Relaxed structures from a DFT study of the aqueous half-reaction [RuF3(H2O)3]⁺ + e⁻ ⇌ [RuF3(H2O)3]

They can include metastable forms and fragments. Learned potentials proposed many of the starting structures.

A dissolved species (3 F, 6 H, 3 O and 1 Ru atoms, charge +1, triplet), relaxed in B3LYP-D4 in a continuum of water:
13
pbc="F F F"
Ru -0.369 0.158 0.11
F -1.861 0.578 1.233
F 0.486 -0.725 1.52
F -1.174 1.028 -1.336
O -1.298 -1.56 -0.443
O 0.501 1.91 0.645
O 1.227 -0.289 -1.116
H -0.731 -2.295 -0.747
H -1.947 -1.926 0.188
H 0.213 2.288 1.498
H 1.477 1.948 0.618
H 2.082 0.12 -0.886
H 1.394 -1.235 -1.284

A dissolved species (3 F, 6 H, 3 O and 1 Ru atoms, charge +1, triplet), relaxed in B3LYP-D4 in a continuum of water:
13
pbc="F F F"
Ru 0.058 0.404 -0.092
F -0.039 2.04 -1.08
F 1.033 1.247 1.261
F -0.913 -0.489 -1.418
O 0.168 -1.346 0.996
O -1.655 0.907 0.868
O 1.797 -0.048 -1.033
H 0.722 -2.062 0.632
H -0.676 -1.748 1.274
H -2.2 0.178 1.224
H -2.25 1.524 0.4
H 2.007 -0.995 -1.138
H 1.948 0.387 -1.894

A dissolved species (3 F, 8 H, 4 O and 1 Ru atoms, charge +1, singlet), relaxed in B3LYP-D4 in a continuum of water:
16
pbc="F F F"
Ru 0.253 -0.164 0.032
F 1.274 -1.309 1.172
F -0.681 1.517 0.346
F 1.515 -0.659 -1.325
O -0.948 -0.379 1.796
O 1.759 1.19 0.542
O -0.944 -1.775 -0.456
O -0.635 0.475 -1.813
H -0.409 -0.753 2.519
H -1.271 0.489 2.102
H 1.481 2.112 0.392
H 2.55 1.047 -0.011
H -1.583 -1.996 0.249
H -1.464 -1.633 -1.27
H 0.031 0.435 -2.526
H -0.928 1.404 -1.748

A dissolved species (3 F, 6 H, 3 O and 1 Ru atoms, charge +1, singlet), relaxed in B3LYP-D4 in a continuum of water:
13
pbc="F F F"
Ru -0.035 0.461 0.207
F -0.514 2.001 1.121
F -1.583 -0.458 0.755
F 1.568 1.146 -0.481
O 1.002 -0.145 1.899
O -1.042 1.197 -1.448
O 0.434 -1.244 -0.761
H -1.903 0.766 -1.605
H 1.566 -0.93 1.761
H -0.546 1.117 -2.285
H -0.062 -1.508 -1.559
H 0.689 -2.042 -0.259
H 0.426 -0.363 2.655

A dissolved species (3 F, 6 H, 3 O and 1 Ru atoms, charge +1, singlet), relaxed in B3LYP-D4 in a continuum of water:
13
pbc="F F F"
Ru 0.019 0.263 0.146
F 0.27 -1.338 -1.637
F -0.337 1.154 -1.458
F 0.413 -1.378 0.96
O 2.044 0.726 0.003
O -0.107 1.475 1.454
O -2.005 -0.123 0.371
H 0.485 -2.207 -1.338
H 2.361 0.848 -0.911
H 2.623 0.046 0.395
H -1.027 1.535 1.801
H -2.204 -1.037 0.648
H -2.536 0.038 -0.432

A dissolved species with 12 outer waters (3 F, 30 H, 15 O and 1 Ru atoms, charge +1, triplet), relaxed in B3LYP-D4 in a continuum of water:
49
pbc="F F F"
Ru 0.166 0.133 -1.963
F 1.364 1.654 -2.081
F -0.973 -1.418 -1.793
F -0.536 0.441 -3.691
O 1.578 -1.073 -2.732
O 0.931 -0.135 -0.126
O -1.298 1.271 -1.191
H -1.571 1.026 -0.243
H 1.63 -1.954 -2.227
H 1.941 -0.015 -0.052
H 0.693 -1.016 0.333
H -1.212 2.279 -1.255
H 2.522 -0.686 -2.777
O -1.032 3.866 -1.284
H -0.227 3.954 -0.728
H -1.733 4.335 -0.804
O 1.371 3.308 0.074
H 0.936 2.802 0.777
H 1.416 2.683 -0.683
O 3.998 2.723 0.783
H 3.095 3.076 0.6
H 4.14 2.865 1.731
O -4.168 0.789 2.964
H -3.986 1.367 3.721
H -3.381 0.876 2.38
O 3.504 0.19 0.048
H 3.929 -0.439 0.651
H 3.737 1.101 0.384
O -4.027 -1.93 3.426
H -4.113 -0.946 3.377
H -3.648 -2.109 4.3
O -1.933 0.634 1.248
H -1.144 0.844 1.773
H -2.005 -0.362 1.276
O -2.28 -2.035 1.328
H -2.821 -2.181 0.514
H -2.888 -2.123 2.103
O 3.965 -0.1 -2.634
H 3.966 0.007 -1.651
H 4.653 -0.756 -2.827
O 1.581 -3.307 -1.384
H 2.465 -3.63 -1.149
H 1.143 -3.1 -0.527
O -3.472 -2.213 -1.135
H -4.139 -1.523 -1.271
H -2.643 -1.842 -1.506
O 0.343 -2.396 0.959
H -0.632 -2.367 1.161
H 0.793 -2.565 1.801
